Relaxed structures from a DFT study of one NO molecule in hydrogenated amorphous silicon, with 10% H (modelled as H12Si108)

They can include metastable forms, forms that only their symmetry keeps from distorting, and reference structures, such as a clean host or a free molecule. Many lattices were held, and may come from another functional. Learned potentials proposed many of the starting structures, and made any amorphous part.

A cell of the film with one added NO (12 H, 1 N, 1 O and 108 Si atoms, net moment 1 μB), relaxed in r2SCAN+rVV10:
122
Lattice="13.5812 -0.2064 0.2481 -0.2071 13.0532 -0.1402 0.2477 -0.1381 13.3765" pbc="T T T"
Si 1.187 11.135 0.082
Si 12.273 0.331 0.349
Si 8.409 11.312 0.625
Si 2.182 7.159 0.713
O 13.264 5.208 0.843
H 5.907 4.339 0.899
Si 4.781 9.836 0.865
H 10.374 5.179 1.003
H 2.193 3.411 1.057
Si 3.275 11.658 1.117
Si 4.064 0.875 1.244
N 13.057 4.156 1.332
Si 10.459 12.129 1.414
Si 8.188 2.108 1.846
Si 0.076 1.068 1.902
Si 2.162 2.178 1.905
Si 7.687 8.291 2.024
Si 3.888 8.032 2.109
Si 11.763 8.557 2.071
Si 6.74 10.524 2.053
Si 0.225 11.818 2.131
Si 6.02 4.716 2.346
Si 0.366 7.602 2.339
Si 10.1 5.265 2.474
Si 5.991 1.282 2.616
Si 11.721 10.779 2.846
Si 9.885 0.795 2.873
Si 5.838 6.953 2.864
Si 9.819 7.547 2.946
Si 8.176 4.125 3.08
Si 2.176 11.152 3.139
Si 11.969 1.821 3.533
Si 2.147 8.816 3.483
Si 6.267 12.286 3.548
Si 11.818 4.174 3.745
Si 4.99 3.147 3.79
Si 0.062 5.877 3.92
Si 2.676 3.012 4.034
Si 8.41 12.631 4.324
Si 2.312 5.322 4.444
Si 9.568 8.291 5.128
Si 11.496 11.512 5.063
Si 2.732 12.188 5.11
Si 5.914 6.493 5.202
Si 9.293 10.654 5.345
Si 8.572 4.474 5.454
Si 5.034 11.854 5.477
Si 12.078 0.767 5.62
Si 2.352 1.366 5.708
Si 10.745 3.923 5.837
Si 2.519 8.614 5.804
Si 5.431 4.2 5.884
Si 8.062 6.673 6.106
Si 12.906 6.669 6.172
Si 8.347 0.92 6.341
Si 4.669 7.929 6.54
Si 11.521 8.453 6.455
Si 12.863 10.42 6.536
Si 1.677 10.697 6.541
Si 5.714 9.948 6.638
Si 7.254 2.999 6.733
Si 0.273 1.591 6.769
Si 10.414 1.855 6.819
Si 2.022 5.244 6.802
Si 1.174 7.392 7.207
Si 7.933 10.286 7.253
Si 11.991 4.974 7.437
Si 0.319 3.85 7.553
Si 5.012 12.786 7.647
Si 3.494 1.246 7.729
Si 4.096 4.827 7.759
Si 8.142 12.442 7.977
Si 7.567 6.581 8.448
Si 12.191 11.49 8.51
Si 5.152 6.749 8.632
Si 4.674 10.664 8.634
Si 10.818 8.202 8.674
Si 2.339 10.765 8.808
Si 8.532 8.675 8.901
Si 13.647 0.34 9.149
Si 7.16 2.62 9.067
Si 4.124 2.959 9.116
Si 10.148 12.523 9.069
Si 10.471 1.858 9.202
Si 0.979 8.779 9.182
Si 2.279 0.142 9.44
Si 6.741 0.394 9.375
Si 11.143 6.009 9.365
H 5.746 3.245 9.549
Si 12.377 9.522 9.748
Si 0.275 3.989 9.888
Si 8.997 5.421 10.082
Si 12.439 1.967 10.412
Si 8.857 3.095 10.566
H 0.38 12.469 10.747
Si 5.728 10.467 10.76
Si 3.226 1.799 10.96
Si 12.813 5.71 10.992
Si 4.7 6.87 11.044
Si 8.022 9.632 10.961
Si 9.657 11.396 11.035
Si 1.067 7.419 11.081
H 8.75 6.195 11.342
Si 6.151 12.69 11.395
Si 1.898 3.647 11.531
H 5.943 6.19 11.54
Si 11.669 10.289 11.8
Si 2.716 5.881 11.923
Si 4.41 9.026 12.054
H 12.17 5.255 12.256
Si 13.438 11.728 12.282
Si 8.301 12.775 12.333
Si 4.944 1.268 12.448
H 5.79 2.508 12.471
H 11.4 7.27 12.543
Si 11.525 1.94 12.611
H 0.996 3.308 12.668
Si 2.043 8.878 12.69
Si 9.156 1.964 12.794
H 11.983 3.221 13.228
Si 11.089 8.549 13.24
Si 8.737 8.927 13.185

A cell of the film with one added NO (12 H, 1 N, 1 O and 108 Si atoms, net moment 1 μB), relaxed in r2SCAN+rVV10:
122
Lattice="13.2892 -0.4095 0.0703 -0.408 13.0607 -0.1195 0.0644 -0.1199 13.4596" pbc="T T T"
Si 1.002 12.877 -0.02
Si 10.597 8.297 0.426
Si 4.317 8.367 0.396
Si 9.889 10.554 0.354
Si 4.525 11.74 0.451
Si 6.632 12.685 0.468
Si 1.466 3.199 0.789
Si 8.898 6.661 0.8
Si 7.589 10.558 0.772
Si 3.585 0.496 0.874
Si 9.891 2.318 0.923
Si 4.282 6.097 0.979
Si 7.543 1.923 1.177
Si 10.234 4.646 1.443
Si 12.628 4.778 1.45
Si 0.435 1.255 1.658
Si 1.466 9.914 1.936
Si 3.848 10.07 1.966
Si 11.442 1.033 2.167
Si 10.737 11.73 2.205
Si 11.558 8.353 2.533
Si 2.125 4.018 2.892
Si 7.925 7.37 2.858
Si 12.612 10.397 2.856
Si 6.371 3.143 3.017
Si 3.209 6.076 3.019
Si 12.85 6.479 3.031
Si 7.426 9.803 2.978
Si 1.665 7.846 3.126
Si 3.73 0.544 3.215
Si 4.062 2.802 3.657
Si 1.492 0.591 3.764
Si 10.148 4.237 3.787
Si 5.255 10.066 3.846
Si 6.803 5.441 3.868
Si 9.153 11.255 3.922
Si 11.524 2.365 4.119
Si 9.866 7.873 4.077
Si 0.404 3.539 4.526
Si 4.259 12.047 4.648
Si 11.201 6.075 4.718
Si 0.018 11.871 4.691
Si 4.769 6.198 4.813
Si 7.297 2.152 5.013
H 2.979 11.354 5.041
Si 8.807 0.19 5.249
Si 8.306 4.264 5.24
Si 2.276 8.467 5.315
Si 4.72 8.451 5.482
Si 9.891 9.668 5.522
Si 1.348 1.809 5.808
Si 13.127 4.995 5.851
Si 10.863 1.119 5.982
Si 3.583 2.926 6.012
Si 0.861 10.168 5.998
Si 12.749 -0.218 6.561
Si 3.53 5.223 6.602
Si 1.637 6.602 6.566
Si 5.429 -0.2 6.848
Si 5.685 2.082 6.8
Si 7.985 10.056 6.827
Si 11.924 9.388 6.867
Si 11.259 5.582 7.044
Si 7.276 12.306 6.966
Si 8.966 5.148 7.328
Si 6.259 8.564 7.411
Si 1.739 10.96 7.977
Si 10.448 1.771 8.185
Si 11.916 7.47 8.203
Si 11.739 11.261 8.234
H 0.927 12.173 8.304
Si 7.452 6.681 8.418
Si 3.883 11.736 8.433
Si 9.456 10.87 8.469
O 0.616 3.562 8.566
Si 0.831 7.326 8.618
Si 9.125 -0.022 8.865
Si 6.732 2.712 8.862
Si 8.95 3.424 8.915
H 11.694 1.736 9.004
Si 3.885 5.369 8.954
Si 5.266 9.938 9.06
Si 6.114 4.935 9.347
H 3.102 4.175 9.377
H 0.796 6.233 9.638
Si 1.581 9.267 9.597
N 0.528 3.542 9.732
H 3.319 2.408 9.995
H 11.184 5.323 10.036
Si 10.953 6.797 10.23
Si 8.729 7.451 10.335
Si 8.906 9.794 10.425
Si 3.703 9.04 10.473
Si 2.94 12.511 10.536
Si 12.295 11.232 10.568
H 0.852 1.468 10.812
Si 6.24 1.649 10.932
Si 3.805 6.791 10.898
Si 6.686 10.445 10.863
Si 3.941 1.64 11.11
Si 1.124 0.058 11.236
Si 9.408 0.055 11.205
Si 9.081 3.72 11.311
Si 0.068 9.726 11.329
Si 5.788 5.7 11.51
Si 6.8 12.7 11.598
Si 10.248 11.236 11.674
H 11.857 2.035 11.833
H 9.683 5 11.78
H 0.352 5.267 11.819
Si 10.385 1.962 12.094
Si 3.456 10.761 12.052
Si 12.113 7.51 12.154
Si 7.564 7 12.364
Si 7.184 3.023 12.627
Si 6.39 9.034 12.766
Si 0.274 6.253 12.949
H 0.84 3.576 13.026
Si 2.648 6.769 12.957
Si 1.378 10.448 13.145
Si 5.242 4.204 13.213
Si 3.636 2.468 13.266

A cell of the film with one added NO (12 H, 1 N, 1 O and 108 Si atoms, net moment 1 μB), relaxed in r2SCAN+rVV10:
122
Lattice="13.2892 -0.4095 0.0703 -0.408 13.0607 -0.1195 0.0644 -0.1199 13.4596" pbc="T T T"
Si 0.992 12.866 -0.033
Si 4.336 8.377 0.396
Si 9.896 10.531 0.37
Si 4.524 11.746 0.439
Si 6.632 12.694 0.405
Si 10.627 8.27 0.452
Si 7.591 10.568 0.749
Si 1.552 3.126 0.831
Si 8.888 6.671 0.786
Si 3.565 0.491 0.876
Si 9.874 2.291 0.91
Si 4.293 6.101 0.972
Si 7.529 1.916 1.121
Si 12.494 5.07 1.426
Si 10.159 4.621 1.457
Si 0.419 1.225 1.662
Si 1.468 9.909 1.931
Si 3.859 10.082 1.975
Si 11.423 1.016 2.171
Si 10.735 11.71 2.22
Si 11.575 8.307 2.584
Si 7.883 7.386 2.83
Si 2.157 3.999 2.919
Si 12.617 10.376 2.875
Si 6.382 3.146 2.985
Si 3.225 6.065 3.015
Si 7.416 9.843 2.967
O 6.642 12.737 2.956
Si 1.705 7.857 3.141
Si 3.642 0.515 3.224
Si 12.885 6.452 3.25
Si 4.072 2.764 3.648
Si 1.43 0.61 3.774
Si 10.114 4.203 3.795
Si 6.82 5.423 3.866
Si 5.256 10.075 3.859
N 6.381 0.192 4.007
Si 9.164 11.278 3.959
Si 11.546 2.365 4.112
Si 9.805 7.904 4.059
Si 0.428 3.541 4.529
Si 4.337 12.106 4.636
Si 0.01 11.87 4.706
Si 11.011 6.083 4.791
Si 4.787 6.193 4.806
Si 7.252 1.972 4.92
H 3.066 11.326 5.047
Si 8.262 4.172 5.244
Si 8.927 0.203 5.319
Si 2.33 8.489 5.323
Si 4.754 8.443 5.468
Si 9.905 9.673 5.529
Si 13.137 5.107 5.673
Si 1.362 1.826 5.838
Si 10.944 1.158 6.029
Si 3.609 2.915 6
Si 0.901 10.178 5.984
Si 1.65 6.617 6.533
Si 12.788 -0.213 6.591
Si 3.53 5.217 6.573
Si 5.707 2.055 6.775
Si 11.953 9.37 6.848
Si 7.996 10.073 6.829
Si 5.433 -0.218 6.886
Si 11.302 5.517 7.047
Si 7.308 12.335 7.002
Si 8.976 5.132 7.292
Si 6.273 8.566 7.398
Si 1.751 10.938 7.979
Si 10.512 1.815 8.219
Si 11.915 7.444 8.173
Si 11.759 11.238 8.23
H 0.925 12.139 8.318
Si 7.457 6.672 8.385
Si 9.478 10.867 8.464
Si 3.883 11.726 8.451
Si 0.822 7.283 8.598
Si 6.746 2.71 8.826
Si 9.198 -0.006 8.875
Si 8.957 3.434 8.906
Si 3.866 5.357 8.929
H 11.771 1.867 9.028
Si 5.262 9.92 9.048
H 3.025 4.187 9.326
Si 6.107 4.926 9.315
H 0.781 6.153 9.578
Si 1.577 9.228 9.583
H 3.305 2.391 9.959
H 11.18 5.317 10.04
Si 10.947 6.791 10.203
Si 8.727 7.445 10.306
Si 8.911 9.788 10.413
Si 3.699 9.033 10.465
Si 2.926 12.494 10.537
Si 12.292 11.236 10.563
H 0.855 1.478 10.801
Si 6.688 10.433 10.838
Si 6.241 1.643 10.882
Si 3.812 6.785 10.872
Si 3.942 1.623 11.063
Si 9.415 0.036 11.21
Si 1.113 0.067 11.227
Si 9.071 3.725 11.296
Si 0.072 9.734 11.309
Si 5.793 5.695 11.48
Si 6.787 12.691 11.54
Si 10.252 11.212 11.685
H 11.84 2.046 11.827
H 9.686 4.99 11.786
H 0.323 5.244 11.859
Si 10.368 1.959 12.086
Si 12.094 7.537 12.122
Si 3.448 10.75 12.052
Si 7.569 6.995 12.334
Si 7.173 3.021 12.589
Si 6.408 9.029 12.751
Si 0.304 6.32 12.901
Si 2.678 6.784 12.942
Si 1.371 10.438 13.139
Si 3.65 2.456 13.219
Si 5.241 4.212 13.191
H 0.677 3.709 13.377
